Relaxed structures from a DFT study of gaseous WHCl5; name: pentachlorohydridotungsten

They can include metastable forms and fragments. An ion may have rearranged or come apart. Learned potentials proposed many of the starting structures.

The cation of WHCl5 (5 Cl, 1 H and 1 W atoms, charge +1, doublet), relaxed in ωB97X-D3(BJ):
7
pbc="F F F"
W 0.555 0.057 -0.345
H -2.31 -0.004 1.145
Cl -0.99 -1.036 -1.475
Cl 0.15 2.191 -0.058
Cl 1.747 -1.22 0.987
Cl 2.025 0.247 -1.962
Cl -1.176 -0.234 1.708

The anion of WHCl5 (5 Cl, 1 H and 1 W atoms, charge -1, doublet), relaxed in ωB97X-D3(BJ):
7
pbc="F F F"
W 0.118 -0.015 0.029
H -1.222 0.562 0.88
Cl -1.747 -0.119 -1.419
Cl 0.576 2.195 -0.573
Cl 1.285 0.402 1.963
Cl 1.33 -0.896 -1.792
Cl -0.341 -2.128 0.913
